Computed properties of Sc9Al3SO2 (P-3m1)

This crystal was derived from Y3AlO (Pm-3m; itself a constructed crystal) by replacing 33.3% of the O by S in an ordered pattern, then replacing Y by Sc.

How was it computed?
The DFT code relaxed the cell in r2SCAN, with the DFT code's soft PAW datasets, plane waves to 500 eV, Gaussian smearing of 0.1 eV. A copy was also relaxed with the hybrid HSE06 and PBEsol.

Computing times, on virtual CPUs of a shared AMD EPYC server
Method | k-points | One run
r2SCAN | 5×5×4 | 52 s on 1 CPU
PBEsol | 5×5×4 | 36 s on 1 CPU
r2SCAN (second run) | 5×5×4 | 28 s on 1 CPU
HSE06 | 5×5×4 | 2.3 min on 4 CPUs
One run is the wall time to compute the 15-atom cell from scratch, at fixed geometry with those k-points, plus any analysis of its bands, orbitals and charges, which differs between methods.

The formation energy's elemental references include the S8 molecule. HSE06 tends to make a metal's bands too wide and its moments too large, so a GGA is often nearer to measurement. The density of states is a broadened average over interpolated bands, and can be 20% or more from the value at the Fermi level itself.

Where are the atoms?
The crystal is trigonal (P-3m1). Its primitive cell in POSCAR format:
Sc9Al3SO2
1.0
0 5.5103 3.1814
0 0 6.3628
7.791 0 0
S O Al Sc
1 2 3 9
Direct
0.3333 0.3333 0.8333
0.6667 0.6667 0.1828
0 0 0.4839
0 0 0.9978
0.3333 0.3333 0.3333
0.6667 0.6667 0.6689
0.9822 0.5089 0.0122
0.3333 0.8333 0.3333
0.6844 0.1578 0.6545
0.5089 0.9822 0.0122
0.8333 0.3333 0.3333
0.1578 0.6844 0.6545
0.1578 0.1578 0.6545
0.5089 0.5089 0.0122
0.8333 0.8333 0.3333

What is known of its stability?
At 0 K, PBEsol finds no imaginary vibration at the zone centre, though the machine-learned potential SevenNet-l3i5 finds a vibration that is very soft or unstable.

What does the calculation predict?
Formation energy (eV/atom): r2SCAN gives −1.356, HSE06 gives −1.286, PBEsol gives −1.310
Volume per atom (Å³): r2SCAN gives 18.21, HSE06 gives 18.13, PBEsol gives 17.78
Bulk modulus (GPa): HSE06 gives 100, PBEsol gives 100
Density of states within 0.4 eV of E_F (states/eV per atom): r2SCAN gives 0.69, HSE06 gives 0.54, PBEsol gives 0.68

It has no band gap in r2SCAN, and the states at the Fermi level are mainly Sc d. It has none in HSE06 either.